Relaxed surfaces of GaOZnN (P3m1)

Miller indices refer to the conventional cell with roughly a = 3.2 Å, c = 5.2 Å. A slab's termination, or an adsorbate's site, needn't be the most stable one. Unless it was free, the lattice is the bulk crystal's, which may come from another functional.

A (11-20) slab (7 Ga, 7 N, 7 O and 7 Zn atoms), relaxed in r2SCAN:
28
Lattice="5.2216 0 0 0 5.5378 0 0 0 23.5317" pbc="T T F"
N 4.649 1.804 6.927
O 1.882 3.692 6.984
Zn 2.791 2.012 7.111
Ga 0.104 3.474 7.231
O 1.904 0.943 8.544
Ga 5.204 0.917 8.518
Zn 2.67 4.652 8.508
N 4.647 4.622 8.571
N 4.663 1.84 10.161
Zn 2.676 1.856 10.166
O 1.903 3.71 10.155
Ga 5.205 3.687 10.19
O 1.908 0.934 11.766
Ga 5.206 0.931 11.766
Zn 2.664 4.62 11.766
N 4.649 4.624 11.766
Ga 5.205 3.687 13.341
N 4.663 1.84 13.371
Zn 2.676 1.856 13.366
O 1.903 3.71 13.377
O 1.904 0.943 14.987
Ga 5.204 0.917 15.014
N 4.647 4.622 14.961
Zn 2.67 4.652 15.024
Ga 0.104 3.474 16.3
Zn 2.791 2.012 16.421
O 1.882 3.692 16.548
N 4.649 1.804 16.604

A (10-10) slab (6 Ga, 6 N, 6 O and 6 Zn atoms), relaxed in r2SCAN with the first 8 atoms held:
24
Lattice="3.1972 0 0 0 5.2216 0 0 0 28.7073" pbc="T T F"
O 1.599 1.918 12.508
Ga 1.599 5.219 12.508
Zn 0 2.688 13.431
N 0 4.67 13.431
O 0 1.918 15.277
Ga 0 5.219 15.277
Zn 1.599 2.688 16.2
N 1.599 4.67 16.2
O 1.599 1.976 6.935
Ga 1.599 0.21 7.229
Zn 0 2.718 7.782
N 0 4.685 7.857
O 0 1.931 9.689
Ga 0 0.025 9.79
N 1.599 4.663 10.637
Zn 1.599 2.673 10.669
O 1.599 1.914 18.025
Ga 1.599 5.211 18.077
Zn 0 2.686 18.96
N 0 4.661 18.951
O 0 1.876 20.815
Ga 0 5.172 20.895
Zn 1.599 2.762 21.511
N 1.599 4.62 21.67

A (10-13) slab (7 Ga, 7 N, 7 O and 7 Zn atoms), relaxed in r2SCAN with the first 12 atoms held:
28
Lattice="3.1972 0 0 1.5986 9.8115 0 0 0 23.1123" pbc="T T F"
Zn 1.599 4.991 9.917
N 3.197 8.39 10.122
Ga 1.599 9.463 10.095
O 1.599 3.018 10.248
Zn 3.197 2.647 11.391
N 1.599 6.046 11.595
Ga 3.197 7.119 11.569
O 3.197 0.674 11.722
Zn 1.599 0.302 12.864
Ga 1.599 4.775 13.042
N 3.197 3.702 13.069
O 3.197 8.142 13.195
N 1.599 3.273 7.117
O 1.599 7.64 7.231
Ga 3.197 4.128 7.349
Zn 1.599 9.433 7.284
Zn 3.197 7.324 8.387
N 3.197 0.958 8.598
Ga 1.599 2.034 8.603
O 3.197 5.369 8.723
N 1.599 1.404 14.521
Zn 1.599 7.666 14.464
Ga 3.197 2.456 14.574
O 1.599 5.788 14.602
Ga 3.197 9.738 15.756
Zn 1.599 4.515 15.981
N 1.599 8.896 15.981
O 3.197 3.518 16.15
